Relaxed point defects in SrPo (Fm-3m)

Each is one defect in a periodic cell, named by the atoms that it adds and removes. Nearby atoms may have rearranged, and its site needn't be the most stable one. Unless it was free, the lattice is the bulk crystal's, which may come from another functional.

One interstitial H atom (HPo27Sr27, charge +1), loosely relaxed in r2SCAN:
55
Lattice="10.2859 0 -10.2859 0 10.2859 -10.2859 10.2859 10.2859 0" pbc="T T T"
H 12.699 14.581 -18.105
Po 10.283 10.291 -17.149
Po 17.142 17.148 -17.15
Po 13.805 13.634 -17.05
Po 13.701 10.331 -13.757
Po 17.09 13.729 -13.768
Sr 10.272 3.432 -13.706
Sr 6.86 6.873 -13.711
Po 10.287 6.854 -13.714
Sr 13.712 6.872 -13.706
Po 6.845 10.297 -13.726
Sr 10.271 10.281 -13.71
Sr 17.131 10.296 -13.726
Po 10.278 13.72 -13.716
Po 13.708 17.145 -13.717
Sr 13.668 13.752 -13.535
Po 10.315 3.431 -10.254
Po 13.721 6.83 -10.259
Sr 3.43 6.858 -10.283
Po 6.858 6.857 -10.284
Sr 10.285 6.862 -10.286
Po 3.421 10.293 -10.287
Sr 6.859 10.284 -10.3
Po 10.286 10.287 -10.283
Sr 13.71 10.276 -10.301
Po 17.132 10.299 -10.297
Po 6.855 13.723 -10.292
Sr 10.286 13.714 -10.285
Sr 17.149 13.72 -10.301
Po 10.29 17.139 -10.282
Po 13.718 13.71 -10.229
Po 6.826 3.438 -6.866
Po 3.433 6.806 -6.853
Po 10.312 6.828 -6.852
Sr 0.004 6.857 -6.857
Sr 6.865 6.875 -6.861
Sr 3.391 10.114 -6.892
Po 6.81 10.336 -6.871
Sr 10.268 10.275 -6.861
Po 13.703 10.311 -6.866
Sr 17.136 10.291 -6.866
Po 10.341 13.709 -6.852
Sr 7.04 13.756 -6.903
Sr 3.438 3.419 -6.844
Sr 10.151 3.406 -6.83
Sr 13.737 6.976 -6.835
Po 3.418 3.436 -3.454
Sr 6.849 3.437 -3.434
Po 6.847 6.868 -3.44
Sr 10.273 6.871 -3.42
Po 10.274 10.297 -3.439
Sr 13.705 10.29 -3.432
Sr 3.453 3.408 -0.125
Sr 6.866 6.873 -0.014
Sr 10.271 10.278 -0.014

One interstitial H atom (HPo64Sr64, charge -1), relaxed in r2SCAN:
129
Lattice="-13.7146 0 13.7146 0 13.7146 13.7146 -13.7146 13.7146 0" pbc="T T T"
Po -3.459 3.434 3.425
Sr -0.055 3.423 3.438
Po -6.846 6.875 3.441
Po -10.286 10.262 3.427
Po -13.735 13.698 3.432
Sr -10.296 13.667 3.438
Po -6.862 3.434 6.828
Po -10.285 6.858 6.831
Sr -10.294 3.425 6.889
Sr -3.43 3.433 6.857
Sr -6.854 6.865 6.885
Po -3.424 6.863 6.863
Po -13.716 10.287 6.857
Sr -10.285 10.289 6.859
Po -6.856 10.295 6.863
Sr -3.43 10.288 6.856
Po -17.145 13.717 6.855
Sr -13.714 13.719 6.856
Po -10.289 13.699 6.878
Po -13.734 17.143 6.877
Sr -10.295 17.138 6.91
Sr -6.849 3.423 10.232
Sr -10.293 6.867 10.236
Sr -13.689 3.436 10.312
Po -10.269 3.446 10.338
Po -6.872 6.844 10.335
Po -13.733 6.861 10.268
Sr -3.453 6.853 10.307
Po -17.144 10.287 10.284
Sr -13.712 10.286 10.289
Po -10.288 10.307 10.269
Sr -6.863 10.264 10.308
Po -3.43 10.288 10.285
Sr -23.994 13.742 10.311
Po -20.57 13.698 10.266
Sr -17.144 13.719 10.287
Po -13.712 13.718 10.288
Sr -10.282 13.718 10.288
Po -6.853 13.709 10.277
Po -17.123 17.144 10.266
Sr -13.713 17.149 10.288
Po -10.281 17.15 10.315
Po -13.723 20.579 10.279
Po -10.437 7.017 13.562
Po -20.417 16.997 13.558
Sr -17.113 3.427 13.707
Po -13.663 3.447 13.731
Po -17.17 6.859 13.714
Sr -13.764 6.867 13.708
Po -6.871 10.239 13.727
Sr -24.006 10.321 13.709
Po -20.574 10.263 13.715
Sr -17.142 10.29 13.715
Po -13.731 10.307 13.713
Sr -10.291 10.342 13.709
Sr -3.452 10.265 13.719
Sr -27.405 13.742 13.721
Sr -20.563 13.669 13.705
Po -17.123 13.699 13.712
Sr -13.713 13.718 13.718
Po -10.282 13.746 13.718
Sr -6.85 13.688 13.707
Po -3.42 13.711 13.71
Po -23.984 13.772 13.731
Sr -17.09 17.139 13.706
Po -6.842 17.132 13.699
Po -13.686 17.151 13.719
Sr -10.269 17.164 13.733
Po -17.196 20.56 13.726
Sr -13.745 20.583 13.708
Po -10.301 20.591 13.701
Sr -6.873 20.56 13.727
Po -13.722 24.013 13.712
Sr -23.796 17.353 13.92
Sr -20.778 20.37 13.915
H -22.291 18.843 15.427
Sr -20.781 17.351 16.934
Sr -23.799 20.368 16.936
Po -13.665 6.844 17.129
Sr -17.116 6.866 17.147
Po -10.274 10.238 17.129
Sr -20.568 10.319 17.147
Po -17.137 10.297 17.144
Sr -13.692 10.264 17.138
Sr -6.854 10.338 17.147
Sr -17.169 13.741 17.136
Po -13.724 13.71 17.148
Po -6.862 13.744 17.138
Sr -3.431 13.716 17.139
Po -20.589 13.77 17.126
Po -17.197 17.16 17.126
Sr -6.876 17.162 17.125
Sr -17.099 20.58 17.147
Po -13.692 20.572 17.14
Sr -10.274 20.56 17.128
Po -17.128 24.02 17.143
Sr -13.718 24.003 17.141
Sr -10.294 13.688 17.151
Sr -13.747 17.14 17.151
Po -10.302 17.133 17.159
Po -24.158 16.994 17.298
Po -20.424 20.728 17.287
Sr -13.694 6.853 20.549
Sr -10.282 10.264 20.548
Sr -20.579 13.74 20.547
Sr -17.17 17.15 20.546
Po -20.589 17.16 20.519
Po -23.988 20.559 20.519
Po -13.715 10.288 20.571
Po -17.145 13.717 20.57
Sr -13.716 13.716 20.573
Po -10.291 13.71 20.581
Sr -6.86 13.715 20.57
Po -13.724 17.142 20.581
Sr -20.568 20.579 20.615
Po -17.128 20.574 20.587
Sr -13.717 20.571 20.572
Po -20.572 24.019 20.587
Sr -17.147 23.999 20.567
Sr -13.715 10.29 24
Sr -17.142 13.717 23.999
Po -13.713 13.719 24.002
Sr -20.565 17.14 23.969
Po -17.134 17.143 23.991
Sr -24.007 20.582 23.97
Po -20.575 20.572 24.023
Sr -17.144 20.572 23.997
Po -24.003 24.012 23.993
Sr -20.574 24.002 23.998

One interstitial H atom (HPo64Sr64, atomic moments summing to 0.4 μB), relaxed in r2SCAN:
129
Lattice="-13.7146 0 13.7146 0 13.7146 13.7146 -13.7146 13.7146 0" pbc="T T T"
Sr -6.823 3.414 3.442
Po -3.389 3.426 3.431
Po -6.856 6.842 3.433
Sr -3.438 6.851 3.434
Po -10.282 10.235 3.433
Sr -6.847 10.272 3.431
Sr -10.28 13.602 3.436
Sr -17.125 13.717 3.43
Po -13.693 13.724 3.427
Po -13.693 17.144 6.843
Sr -10.273 3.414 6.893
Po -6.843 3.42 6.872
Po -10.282 6.841 6.86
Sr -6.854 6.849 6.86
Sr -13.713 6.854 6.865
Po -3.432 6.854 6.864
Sr -17.141 10.282 6.861
Po -13.711 10.285 6.86
Sr -10.284 10.271 6.868
Po -6.857 10.279 6.858
Sr -3.426 10.281 6.86
Sr -20.565 13.707 6.864
Po -17.135 13.711 6.86
Sr -13.71 13.716 6.854
Po -10.283 13.703 6.867
Sr -6.855 13.711 6.86
Sr -17.126 17.141 6.853
Sr -13.719 20.574 6.869
Sr -10.279 17.133 6.964
Po -10.284 3.425 10.328
Sr -10.281 6.85 10.278
Sr -17.138 6.852 10.292
Po -13.711 6.851 10.299
Po -6.851 6.854 10.283
Sr -20.569 10.282 10.289
Po -17.14 10.281 10.289
Sr -13.711 10.277 10.292
Po -10.283 10.28 10.289
Sr -6.855 10.281 10.289
Po -3.426 10.281 10.289
Sr -24 13.717 10.304
Po -20.57 13.711 10.295
Sr -17.141 13.709 10.289
Po -13.711 13.71 10.285
Sr -10.284 13.702 10.299
Po -6.856 13.712 10.292
Sr -3.426 13.71 10.289
Sr -20.577 17.141 10.303
Po -17.143 17.137 10.286
Sr -13.718 17.138 10.288
Po -10.282 17.137 10.332
Sr -6.847 17.14 10.298
Sr -17.141 20.567 10.288
Po -13.711 20.565 10.296
Sr -10.283 20.573 10.289
Sr -13.712 23.995 10.289
Po -13.754 3.396 13.677
Sr -13.691 6.829 13.74
Sr -20.564 6.854 13.716
Po -17.131 6.851 13.719
Po -10.258 6.892 13.677
Po -20.57 10.286 13.718
Sr -17.138 10.278 13.718
Po -13.711 10.269 13.719
Sr -10.281 10.29 13.72
Po -6.851 10.287 13.717
Po -24.002 13.724 13.737
Sr -20.576 13.717 13.72
Po -17.145 13.71 13.718
Sr -13.713 13.702 13.717
Po -10.282 13.708 13.729
Sr -6.854 13.71 13.722
Po -3.431 13.705 13.717
Po -20.587 17.144 13.736
Sr -17.142 17.138 13.711
Po -13.71 17.132 13.72
Sr -10.282 17.134 13.75
Po -6.856 17.137 13.728
Sr -3.437 17.136 13.72
Sr -20.56 20.574 13.711
Po -17.133 20.565 13.719
Sr -13.707 20.56 13.722
Po -10.28 20.562 13.721
Sr -17.141 23.995 13.717
Po -13.71 23.986 13.719
Sr -10.282 23.994 13.712
Sr -13.717 27.414 13.712
Sr -10.344 3.481 13.804
H -11.515 4.654 15.933
Sr -13.63 3.481 17.088
Sr -10.344 6.767 17.088
Po -10.285 10.241 17.145
Po -17.141 10.281 17.147
Sr -13.71 10.292 17.149
Po -20.563 13.705 17.146
Sr -17.131 13.702 17.145
Po -13.701 13.709 17.148
Sr -20.465 17.135 17.149
Po -17.097 17.138 17.147
Sr -13.68 17.135 17.147
Po -20.587 20.548 17.141
Sr -10.282 20.533 17.149
Sr -17.141 20.573 17.146
Po -13.709 20.562 17.15
Sr -20.577 23.982 17.144
Po -17.143 23.997 17.147
Sr -13.718 23.994 17.147
Po -13.755 6.894 17.173
Sr -10.273 13.676 17.157
Po -6.843 13.698 17.15
Po -10.259 17.112 17.171
Po -23.86 16.997 17.285
Po -13.713 10.287 20.579
Po -17.138 13.712 20.573
Sr -13.708 13.71 20.576
Po -10.279 13.698 20.587
Po -20.564 17.14 20.58
Sr -17.131 17.14 20.582
Po -13.701 17.137 20.574
Po -24.003 20.546 20.558
Sr -20.576 20.566 20.568
Po -17.145 20.567 20.574
Sr -24 23.981 20.568
Po -20.57 23.99 20.574
Po -13.713 13.705 23.998
Po -17.142 17.137 24.002
Sr -13.71 17.136 23.993
Po -20.57 20.566 23.999
Po -23.997 23.997 24.001
